Relaxed structures from a DFT study of these cases:
- an O vacancy with added F near the interface of orthorhombic Hf0.5Zr0.5O2(100) on amorphous SiO2
- an O vacancy near the interface of orthorhombic Hf0.5Zr0.5O2(100) on amorphous SiO2

They can include metastable forms and reference structures, such as a clean host or a free molecule. Learned potentials proposed many of the starting structures, and made any amorphous part.

A periodic cell (FHf25O173Si37Zr25, charge +1), relaxed in r2SCAN:
261
Lattice="11.3069 0 0 0.0483 11.343 0 0 0 25.8547" pbc="T T T"
O 9.679 7.989 0.008
O 11.192 10.267 0.028
O 6.735 1.057 0.14
O 2.865 6.004 0.156
O 4.932 7.649 0.22
O 7.254 8.829 0.247
O 9.308 1.864 0.255
O 0.333 6.772 0.316
O 4.876 4.105 0.395
O 2.45 10.921 0.376
Zr 2.427 1.839 0.944
Zr 9.111 4.111 0.934
Hf 1.086 4.966 0.934
Hf 3.555 9.304 1.07
Zr 11.297 8.603 1.184
Hf 5.919 2.768 1.347
Zr 4.644 5.833 1.28
Zr 6.839 10.689 1.263
Hf 10.469 0.605 1.426
Hf 8.23 7.396 1.402
O 8.805 10.726 1.733
O 4.261 1.582 1.764
O 10.916 3.679 1.815
O 6.591 6.194 1.855
O 1.863 8.437 1.884
O 7.696 3.314 2.418
O 2.037 3.413 2.427
O 5.332 10.079 2.404
O 0.946 1.088 2.452
O 8.897 5.608 2.583
O 9.92 7.922 2.56
O 6.495 1.017 2.736
O 3.223 5.585 2.663
O 4.165 7.92 2.67
O 11.047 10.232 2.684
O 0.71 6.117 2.937
O 5.3 4.016 3.001
O 7.493 8.666 2.972
O 3.022 10.717 3.019
O 9.792 1.612 3.099
Zr 4.611 0.501 3.611
Zr 0.271 2.853 3.606
Zr 7.065 5.112 3.643
Zr 2.426 7.324 3.618
Zr 9.278 9.693 3.72
Hf 7.961 1.808 4.012
Hf 3.443 4.078 4.012
Hf 10.313 6.299 4.013
Hf 5.659 8.586 3.966
Hf 1.269 10.883 3.976
O 3.506 1.985 4.448
O 10.331 4.237 4.505
O 5.834 6.524 4.476
O 1.261 8.797 4.505
O 8.102 11.098 4.526
O 0.521 1.281 5.026
O 5.077 10.336 5.031
O 7.309 3.554 5.06
O 2.774 5.814 5.126
O 9.584 8.092 5.065
O 1.682 3.564 5.207
O 8.475 5.833 5.234
O 6.193 1.293 5.335
O 3.965 8.081 5.288
O 10.726 10.381 5.272
O 4.701 4.247 5.725
O 0.198 6.524 5.72
O 6.975 8.807 5.687
O 2.49 11.078 5.718
O 9.18 2.014 5.756
Zr 2.327 1.808 6.268
Zr 9.118 4.085 6.292
Zr 4.595 6.343 6.288
Zr 0.092 8.634 6.273
Zr 6.858 10.885 6.296
Hf 10.377 0.624 6.601
Hf 1.394 5.141 6.645
Hf 8.139 7.432 6.602
Hf 3.662 9.681 6.624
Hf 5.891 2.871 6.656
O 6.443 6.246 7.144
O 1.944 8.537 7.139
O 4.158 1.749 7.191
O 10.965 3.992 7.152
O 8.692 10.825 7.179
O 0.832 1.139 7.595
O 7.65 3.443 7.733
O 3.172 5.654 7.699
O 9.907 7.966 7.659
O 5.41 10.234 7.663
O 11.066 10.225 7.841
O 2.038 3.385 7.867
O 8.808 5.696 7.871
O 4.283 7.987 7.919
O 6.543 1.163 7.993
O 9.765 1.756 8.418
O 5.296 3.95 8.442
O 0.78 6.265 8.365
O 7.518 8.562 8.364
O 3.064 10.822 8.389
Zr 0.195 2.873 8.884
Zr 6.975 5.244 8.938
Zr 2.505 7.451 8.894
Zr 9.241 9.75 8.891
Zr 4.735 0.648 8.974
Hf 10.228 6.448 9.203
Hf 1.229 10.871 9.188
Hf 3.483 4.012 9.286
Hf 5.709 8.693 9.326
Hf 7.94 1.944 9.352
O 1.241 8.802 9.685
O 5.697 6.596 9.765
O 10.415 4.386 9.878
O 3.523 1.968 10.001
O 8.309 11.296 10.006
O 0.631 1.261 10.129
O 2.792 5.804 10.247
O 9.599 8.169 10.253
O 5.156 10.463 10.255
O 1.615 3.554 10.418
O 7.323 3.726 10.442
O 8.45 5.976 10.437
O 10.711 10.41 10.368
O 6.21 1.465 10.65
O 3.898 8.19 10.668
O 0.054 6.584 11.045
O 6.998 8.95 11.002
O 9.193 2.252 11.149
O 4.622 4.25 11.125
O 2.23 10.89 11.185
Zr 9.13 4.301 11.542
Zr 4.446 6.37 11.547
Zr 0.109 8.707 11.464
Zr 2.122 1.701 11.596
Hf 1.288 5.135 11.584
Hf 9.937 0.431 11.663
Zr 6.716 10.964 11.701
Hf 8.213 7.558 11.871
Hf 6.017 3.069 12.084
O 6.394 6.288 12.216
Hf 3.272 9.556 12.301
O 1.76 8.305 12.373
F 0.215 1.44 12.552
O 8.425 11.133 12.628
O 10.923 4.265 12.656
O 2.69 5.891 12.886
O 9.848 8.246 12.896
O 3.451 1.09 12.995
O 1.874 3.365 12.961
O 8.821 5.854 13.028
O 10.929 10.401 12.96
O 5.107 10.393 13.093
O 6.056 1.284 13.166
O 7.636 3.76 13.239
O 4.599 7.525 13.366
O 7.259 8.218 13.593
O 4.921 3.639 13.716
Si 6.131 7.111 13.665
Si 4.744 0.52 13.76
Si 0.589 3.753 13.882
Si 10.26 9.366 14.022
Si 7.939 5.104 14.176
O 2.692 9.871 14.222
Si 2.389 6.022 14.51
O 1.029 5.119 14.673
O 6.594 5.904 14.702
O 11.182 2.654 14.764
O 0.214 8.801 14.84
Si 4.107 3.821 15.03
O 9.12 9.665 15.131
O 2.31 7.432 15.222
Si 1.791 8.964 15.188
O 3.586 5.281 15.334
O 4.648 0.652 15.418
O 2.986 2.665 15.431
O 8.87 4.952 15.491
O 0.366 0.331 15.984
Si 11.085 1.821 16.129
Si 3.955 1.757 16.357
O 5.014 3.233 16.429
O 9.493 7.401 16.449
O 9.509 1.684 16.476
Si 9.16 8.991 16.619
O 1.727 9.568 16.716
Si 9.447 5.818 16.754
O 7.448 3.075 17.245
O 10.845 5.119 17.173
Si 0.501 10.529 17.157
O 0.544 2.688 17.27
O 7.73 9.167 17.412
O 10.384 9.751 17.388
Si 6.042 3.645 17.723
Si 8.698 2.193 17.77
O 3.565 1.438 17.867
Si 11.09 3.831 18.137
O 6.058 5.204 18.119
O 8.575 5.589 18.078
O 0.765 0.022 18.513
O 8.105 0.94 18.581
O 9.706 3.119 18.645
O 5.47 2.764 18.924
Si 7.026 8.947 18.882
Si 7.31 5.854 19.003
O 5.408 9.056 19.152
Si 4.185 1.877 19.342
O 7.295 7.419 19.31
O 0.67 4.266 19.389
O 1.226 6.88 19.676
Si 8.413 0.103 19.932
O 7.713 10.019 19.877
O 0.51 9.365 20.036
Si 0.271 10.945 19.98
O 4.692 0.571 20.101
O 10.023 11.24 20.109
O 3.244 2.695 20.371
O 7.429 5.062 20.395
Si 1.141 5.424 20.387
O 3.036 8.724 20.383
Si 1.5 8.226 20.549
Si 4.64 8.794 20.582
O 2.626 5.133 20.929
O 0.954 0.422 21.144
O 7.93 0.988 21.169
O 5.068 4.334 21.17
O 5.153 7.452 21.333
Si 3.547 3.929 21.431
Si 4.671 0.178 21.69
Si 6.558 4.63 21.69
O 0.165 5.509 21.677
O 5.031 9.95 21.654
O 1.033 7.942 22.078
O 3.245 0.45 22.328
O 7.201 3.287 22.284
Si 7.221 1.686 22.408
O 5.734 1.064 22.518
Si 1.673 0.656 22.556
O 6.467 5.79 22.811
Si 0.431 6.625 22.832
Si 5.434 7.041 22.881
O 3.364 3.676 23.021
O 1.378 2.139 23.138
O 4.066 6.686 23.645
O 10.379 6.779 23.682
O 6.146 8.237 23.733
O 1.243 10.917 23.672
O 8.081 1.389 23.751
O 1.597 6.221 23.858
Si 2.494 2.848 24.122
Si 2.809 6.952 24.668
O 3.3 1.726 24.943
O 2.642 8.48 25.169
Si 5.869 8.677 25.248
Si 7.93 1.892 25.259
Si 10.181 6.443 25.271
Si 1.147 11.097 25.26
O 1.866 3.585 25.474
O 10.679 4.793 25.509
O 7.44 3.396 25.623
O 5.201 10.104 25.634
O 0.597 1.224 25.778
O 8.634 5.896 25.818

A periodic cell (FHf25O173Si37Zr25, net moment 1 μB), relaxed in r2SCAN:
261
Lattice="11.3069 0 0 0.0483 11.343 0 0 0 25.8547" pbc="T T T"
O 11.182 10.282 0.021
O 6.731 1.081 0.14
O 2.869 6.019 0.137
O 4.939 7.671 0.224
O 7.262 8.854 0.246
O 9.308 1.892 0.269
O 0.345 6.792 0.29
O 4.881 4.131 0.377
O 2.44 10.932 0.357
Zr 2.418 1.852 0.943
Zr 9.113 4.13 0.93
Hf 1.095 4.989 0.934
Hf 3.554 9.319 1.053
Zr 11.296 8.615 1.173
Hf 5.912 2.792 1.336
Zr 4.643 5.852 1.275
Zr 6.835 10.711 1.259
Hf 10.466 0.622 1.423
Hf 8.23 7.411 1.386
O 8.8 10.751 1.724
O 4.255 1.61 1.759
O 10.918 3.702 1.812
O 6.594 6.211 1.839
O 1.864 8.455 1.862
O 0.939 1.104 2.445
O 7.689 3.333 2.408
O 2.029 3.426 2.427
O 5.323 10.097 2.39
O 9.913 7.94 2.542
O 3.201 5.6 2.637
O 8.896 5.623 2.571
O 6.487 1.038 2.724
O 4.16 7.933 2.657
O 11.042 10.248 2.673
O 0.699 6.143 2.914
O 5.289 4.049 2.981
O 7.488 8.685 2.956
O 3.015 10.741 3.002
O 9.789 1.636 3.092
Zr 4.604 0.525 3.604
Zr 0.265 2.873 3.605
Zr 7.062 5.133 3.637
Zr 2.423 7.344 3.611
Zr 9.271 9.712 3.711
Hf 7.953 1.832 4.002
Hf 3.434 4.102 4.003
Hf 10.307 6.322 4.002
Hf 5.654 8.605 3.953
Hf 1.264 10.902 3.967
O 3.501 2.01 4.437
O 10.337 4.261 4.503
O 5.833 6.546 4.459
O 1.254 8.818 4.485
O 8.095 11.121 4.506
O 0.514 1.301 5.015
O 7.302 3.575 5.045
O 9.576 8.11 5.044
O 5.073 10.355 5.014
O 2.762 5.833 5.101
O 1.681 3.58 5.216
O 8.473 5.85 5.218
O 6.177 1.317 5.31
O 3.958 8.098 5.268
O 10.721 10.402 5.258
O 9.172 2.038 5.74
O 4.694 4.27 5.703
O 0.198 6.549 5.694
O 6.97 8.829 5.665
O 2.494 11.107 5.694
Zr 2.325 1.825 6.266
Zr 9.119 4.107 6.291
Zr 4.59 6.36 6.287
Zr 0.08 8.655 6.261
Zr 6.853 10.917 6.281
Hf 10.372 0.654 6.592
Hf 5.875 2.895 6.646
Hf 1.377 5.166 6.646
Hf 8.115 7.448 6.591
Hf 3.666 9.705 6.606
O 6.442 6.255 7.13
O 1.936 8.596 7.114
O 8.686 10.859 7.147
O 4.145 1.771 7.187
O 10.958 4.01 7.165
O 0.838 1.153 7.579
O 9.882 8.003 7.631
O 5.414 10.254 7.647
O 7.632 3.467 7.712
O 3.152 5.683 7.661
O 8.825 5.706 7.85
O 11.046 10.251 7.82
O 2.008 3.412 7.91
O 4.275 8.009 7.884
O 6.548 1.186 7.954
O 0.755 6.353 8.31
O 7.499 8.585 8.337
O 9.778 1.794 8.395
O 5.267 3.956 8.415
O 3.071 10.841 8.362
Zr 0.196 2.885 8.914
Zr 6.997 5.225 8.945
Zr 2.494 7.483 8.863
Zr 9.21 9.797 8.88
Zr 4.772 0.641 8.959
Hf 1.23 10.876 9.134
Hf 10.201 6.532 9.178
Hf 3.487 3.989 9.312
Hf 5.701 8.677 9.322
Hf 7.936 1.994 9.353
O 5.659 6.597 9.735
O 1.224 8.838 9.654
O 10.687 4.535 9.949
O 3.556 1.934 10.014
O 8.296 11.315 9.978
O 0.649 1.249 10.108
O 2.72 5.798 10.171
O 9.553 8.242 10.236
O 5.131 10.452 10.252
O 8.438 6.024 10.4
O 10.706 10.465 10.351
O 7.171 3.729 10.465
O 6.203 1.444 10.616
O 1.684 3.463 10.551
O 3.845 8.188 10.626
O 11.327 6.748 10.987
O 6.979 8.947 10.979
O 9.218 2.257 11.09
O 4.571 4.287 11.103
O 2.241 10.882 11.15
Hf 1.099 5.188 11.399
Zr 0.105 8.792 11.447
Zr 9.055 4.272 11.478
Zr 4.379 6.361 11.495
Zr 2.161 1.589 11.574
Hf 9.947 0.459 11.667
Zr 6.709 10.959 11.684
Hf 8.205 7.565 11.871
Hf 5.968 3.042 12.094
O 6.333 6.314 12.17
Hf 3.306 9.553 12.328
O 1.739 8.389 12.375
F 0.265 1.491 12.542
O 10.978 4.19 12.576
O 8.433 11.145 12.597
O 2.45 5.927 12.781
O 9.846 8.28 12.879
O 3.44 0.968 13.02
O 8.769 5.864 13.014
O 10.925 10.445 12.981
O 6.071 1.237 13.119
O 5.147 10.36 13.118
O 7.526 3.775 13.253
O 4.522 7.534 13.303
O 1.947 3.333 13.374
O 4.629 3.372 13.557
Si 6.068 7.13 13.614
O 7.2 8.239 13.555
Si 4.787 0.489 13.805
Si 0.446 3.844 13.947
Si 10.267 9.375 14.024
Si 7.869 5.125 14.163
O 2.73 9.846 14.249
Si 3.298 3.529 14.383
Si 2.21 6.04 14.427
O 0.751 5.285 14.634
O 6.524 5.939 14.658
O 11.042 2.706 14.78
O 0.228 8.801 14.826
O 3.276 5.002 15.051
O 9.119 9.643 15.132
O 2.319 7.409 15.222
Si 1.803 8.952 15.201
O 4.761 0.678 15.431
O 2.923 2.449 15.534
O 8.796 4.975 15.487
O 0.344 0.328 15.94
Si 11.074 1.82 16.13
Si 4.14 1.843 16.406
O 9.524 1.653 16.548
O 9.5 7.383 16.459
O 5.132 3.129 16.579
Si 9.163 8.972 16.623
O 1.713 9.57 16.722
Si 9.422 5.795 16.756
O 10.818 5.07 17.148
Si 0.487 10.546 17.134
O 0.576 2.691 17.233
O 7.547 3.099 17.407
O 7.742 9.148 17.43
O 10.384 9.746 17.38
Si 6.073 3.57 17.816
O 3.685 1.406 17.905
Si 8.758 2.168 17.868
Si 11.132 3.814 18.132
O 8.604 5.583 18.113
O 6.08 5.146 18.217
O 0.705 0.073 18.48
O 8.192 0.885 18.65
O 9.809 3.064 18.729
Si 7.06 8.916 18.908
Si 7.332 5.816 19.043
O 5.597 2.709 19.098
O 5.449 9.056 19.193
O 0.749 4.284 19.345
O 7.311 7.389 19.328
Si 4.266 1.837 19.378
O 1.292 6.882 19.668
O 7.776 9.958 19.915
Si 8.467 0.043 19.996
O 0.624 9.384 19.962
Si 0.318 10.953 19.969
O 4.696 0.508 20.161
O 10.072 11.173 20.23
O 3.315 2.667 20.414
Si 1.195 5.423 20.369
O 3.097 8.694 20.443
O 7.504 5.068 20.46
Si 1.551 8.228 20.539
Si 4.7 8.777 20.627
O 2.663 5.119 20.939
O 1.044 0.429 21.109
O 7.949 0.922 21.222
O 5.105 4.376 21.214
Si 3.595 3.921 21.442
O 5.227 7.427 21.354
O 0.195 5.515 21.646
Si 4.695 0.143 21.744
Si 6.604 4.621 21.724
O 5.076 9.917 21.723
O 1.004 7.968 22.048
O 7.222 3.257 22.3
O 3.276 0.404 22.406
Si 7.239 1.659 22.433
Si 1.703 0.655 22.553
O 5.753 1.043 22.569
Si 0.438 6.636 22.802
O 6.518 5.767 22.868
Si 5.483 7.017 22.903
O 3.395 3.686 23.038
O 1.411 2.142 23.128
O 4.099 6.686 23.651
O 10.389 6.771 23.661
O 6.186 8.223 23.749
O 1.208 10.933 23.658
O 8.11 1.379 23.775
O 1.617 6.25 23.821
Si 2.514 2.859 24.123
Si 2.825 6.964 24.648
O 3.31 1.74 24.957
O 2.663 8.494 25.145
Si 5.88 8.692 25.247
Si 1.132 11.113 25.247
Si 7.934 1.91 25.267
Si 10.189 6.454 25.254
O 1.87 3.596 25.473
O 10.687 4.808 25.507
O 7.443 3.415 25.614
O 5.209 10.121 25.618
O 0.588 1.24 25.77
O 8.64 5.91 25.804
O 9.684 7.999 25.842

A periodic cell (FHf25O173Si37Zr25, charge +1), relaxed in HSE06:
261
Lattice="11.3069 0 0 0.0483 11.343 0 0 0 25.8547" pbc="T T T"
O 9.685 7.978 0.011
O 2.873 6.001 0.144
O 11.194 10.256 0.054
O 6.741 1.068 0.172
O 4.95 7.658 0.242
O 9.31 1.884 0.28
O 0.342 6.777 0.311
O 7.266 8.85 0.267
O 4.903 4.138 0.402
O 2.444 10.922 0.373
Zr 9.114 4.118 0.943
Hf 1.093 4.97 0.934
Zr 2.412 1.828 0.95
Hf 3.555 9.296 1.047
Zr 11.289 8.589 1.194
Zr 4.642 5.844 1.283
Zr 6.829 10.696 1.274
Hf 10.46 0.601 1.431
Hf 5.916 2.784 1.352
Hf 8.225 7.396 1.4
O 4.242 1.624 1.788
O 10.907 3.721 1.845
O 8.786 10.749 1.756
O 6.581 6.211 1.874
O 1.854 8.464 1.887
O 7.684 3.333 2.425
O 2.015 3.41 2.444
O 5.32 10.1 2.407
O 0.923 1.097 2.457
O 3.201 5.595 2.646
O 8.88 5.616 2.597
O 9.902 7.935 2.559
O 6.477 1.031 2.744
O 4.148 7.931 2.669
O 11.027 10.232 2.69
O 0.702 6.166 2.94
O 5.292 4.052 3.001
O 7.486 8.692 2.969
O 3.013 10.763 3.028
O 9.791 1.638 3.101
Zr 4.593 0.519 3.604
Zr 0.255 2.858 3.605
Zr 7.051 5.125 3.643
Zr 2.412 7.333 3.604
Zr 9.259 9.702 3.711
Hf 7.952 1.821 4.008
Hf 3.428 4.09 4.004
Hf 10.301 6.31 4.013
Hf 5.647 8.601 3.957
Hf 1.256 10.892 3.973
O 3.517 2.005 4.472
O 10.352 4.259 4.53
O 5.842 6.548 4.485
O 1.266 8.811 4.511
O 8.111 11.118 4.533
O 0.517 1.293 5.023
O 5.071 10.355 5.023
O 7.307 3.569 5.054
O 2.761 5.827 5.108
O 9.576 8.105 5.054
O 1.682 3.566 5.228
O 8.474 5.838 5.238
O 6.195 1.306 5.337
O 3.962 8.09 5.282
O 10.718 10.389 5.267
O 9.183 2.046 5.749
O 4.7 4.281 5.712
O 0.192 6.553 5.719
O 6.976 8.84 5.671
O 2.486 11.109 5.713
Zr 2.318 1.815 6.263
Zr 9.116 4.095 6.287
Zr 4.577 6.351 6.272
Zr 0.077 8.647 6.253
Zr 6.853 10.9 6.276
Hf 10.368 0.642 6.586
Hf 5.878 2.892 6.641
Hf 1.371 5.155 6.644
Hf 8.115 7.447 6.585
Hf 3.656 9.696 6.604
O 6.421 6.276 7.142
O 1.922 8.588 7.138
O 4.133 1.803 7.211
O 10.941 4.026 7.192
O 8.673 10.874 7.181
O 0.82 1.162 7.582
O 9.884 7.993 7.638
O 5.401 10.261 7.642
O 7.636 3.464 7.715
O 3.146 5.684 7.67
O 11.037 10.245 7.822
O 1.997 3.411 7.912
O 8.778 5.713 7.868
O 4.261 8.015 7.902
O 6.524 1.186 7.973
O 7.508 8.603 8.339
O 9.776 1.802 8.416
O 5.286 3.986 8.42
O 0.762 6.313 8.351
O 3.067 10.856 8.366
Zr 4.739 0.65 8.945
Zr 0.195 2.878 8.908
Zr 6.948 5.256 8.917
Zr 2.484 7.48 8.86
Zr 9.22 9.781 8.872
Hf 1.221 10.865 9.139
Hf 10.195 6.499 9.168
Hf 7.93 1.952 9.325
Hf 3.481 3.999 9.294
Hf 5.7 8.711 9.305
O 5.689 6.625 9.74
O 1.221 8.825 9.667
O 10.527 4.456 9.947
O 3.559 1.96 10.027
O 8.315 11.317 9.991
O 0.664 1.253 10.1
O 2.753 5.809 10.192
O 9.558 8.214 10.228
O 5.166 10.483 10.23
O 7.345 3.737 10.404
O 8.456 5.979 10.417
O 10.704 10.448 10.352
O 1.664 3.499 10.541
O 6.221 1.479 10.613
O 3.87 8.197 10.631
O 11.314 6.685 10.992
O 6.986 8.963 10.983
O 9.215 2.279 11.121
O 4.643 4.313 11.058
O 2.255 10.895 11.142
Zr 0.076 8.763 11.44
Zr 9.093 4.307 11.515
Hf 1.173 5.213 11.457
Zr 4.417 6.383 11.482
Zr 2.155 1.586 11.563
Hf 9.925 0.454 11.665
Zr 6.7 10.977 11.682
Hf 8.186 7.564 11.857
Hf 5.978 3.047 12.063
O 6.363 6.305 12.167
O 1.72 8.372 12.338
Hf 3.28 9.547 12.327
F 0.274 1.461 12.534
O 10.985 4.182 12.57
O 8.408 11.167 12.598
O 2.515 5.934 12.798
O 9.836 8.243 12.87
O 3.419 0.984 13.016
O 8.804 5.811 13.008
O 10.89 10.405 12.956
O 6.042 1.252 13.094
O 5.129 10.378 13.085
O 7.558 3.768 13.213
O 1.958 3.354 13.349
O 4.552 7.516 13.291
O 4.632 3.39 13.507
Si 6.085 7.107 13.618
O 7.221 8.207 13.561
Si 4.766 0.497 13.79
Si 0.46 3.836 13.946
Si 10.258 9.339 14.019
Si 7.879 5.102 14.167
O 2.714 9.823 14.236
Si 3.317 3.524 14.365
Si 2.241 6.035 14.444
O 0.773 5.289 14.598
O 6.53 5.905 14.643
O 11.067 2.7 14.778
O 0.231 8.772 14.801
O 3.293 4.985 15.056
O 9.117 9.609 15.124
O 2.333 7.404 15.23
Si 1.794 8.941 15.206
O 4.757 0.67 15.412
O 2.941 2.441 15.502
O 8.795 4.963 15.487
O 0.33 0.327 15.956
Si 11.072 1.821 16.14
Si 4.141 1.832 16.397
O 9.519 1.673 16.54
O 9.485 7.366 16.462
O 5.139 3.108 16.567
Si 9.152 8.954 16.626
O 1.695 9.569 16.712
Si 9.413 5.783 16.768
O 10.811 5.063 17.146
Si 0.47 10.54 17.143
O 0.574 2.695 17.234
O 7.536 3.068 17.426
O 7.734 9.137 17.426
O 10.376 9.727 17.368
Si 6.064 3.549 17.819
O 3.67 1.4 17.888
Si 8.762 2.157 17.878
Si 11.128 3.812 18.138
O 8.589 5.561 18.114
O 6.072 5.124 18.211
O 0.677 0.058 18.493
O 8.234 0.866 18.664
O 9.809 3.062 18.729
Si 7.051 8.903 18.906
Si 7.317 5.801 19.042
O 5.568 2.693 19.09
O 5.443 9.04 19.199
O 7.301 7.373 19.31
Si 4.239 1.825 19.37
O 0.737 4.281 19.352
O 1.296 6.862 19.68
O 0.643 9.362 19.949
O 7.767 9.946 19.908
Si 8.476 0.018 20.012
Si 0.314 10.923 19.985
O 4.654 0.494 20.153
O 10.071 11.116 20.265
O 3.297 2.656 20.407
Si 1.192 5.409 20.384
O 7.477 5.063 20.461
Si 1.554 8.206 20.546
O 3.1 8.664 20.459
Si 4.699 8.765 20.635
O 2.658 5.096 20.948
O 1.038 0.392 21.129
O 7.961 0.901 21.235
O 5.096 4.337 21.244
Si 3.58 3.894 21.448
O 5.234 7.426 21.372
Si 4.682 0.137 21.735
Si 6.596 4.604 21.732
O 0.198 5.504 21.663
O 5.068 9.914 21.719
O 0.988 7.959 22.049
O 7.235 3.245 22.296
O 3.272 0.393 22.422
Si 7.238 1.647 22.431
O 5.748 1.042 22.541
Si 1.697 0.621 22.57
Si 0.434 6.631 22.811
O 6.512 5.751 22.874
Si 5.489 7.008 22.914
O 3.36 3.653 23.041
O 1.391 2.099 23.157
O 4.107 6.683 23.669
O 10.39 6.754 23.682
O 1.214 10.899 23.682
O 8.085 1.368 23.789
O 1.617 6.261 23.832
O 6.194 8.207 23.769
Si 2.494 2.83 24.133
Si 2.832 6.95 24.657
O 3.3 1.731 24.983
O 2.676 8.475 25.17
Si 7.933 1.897 25.281
Si 10.19 6.438 25.272
Si 5.889 8.678 25.261
Si 1.135 11.089 25.265
O 1.857 3.568 25.491
O 10.681 4.795 25.53
O 7.448 3.399 25.642
O 5.219 10.103 25.642
O 0.586 1.211 25.79
O 8.646 5.893 25.836
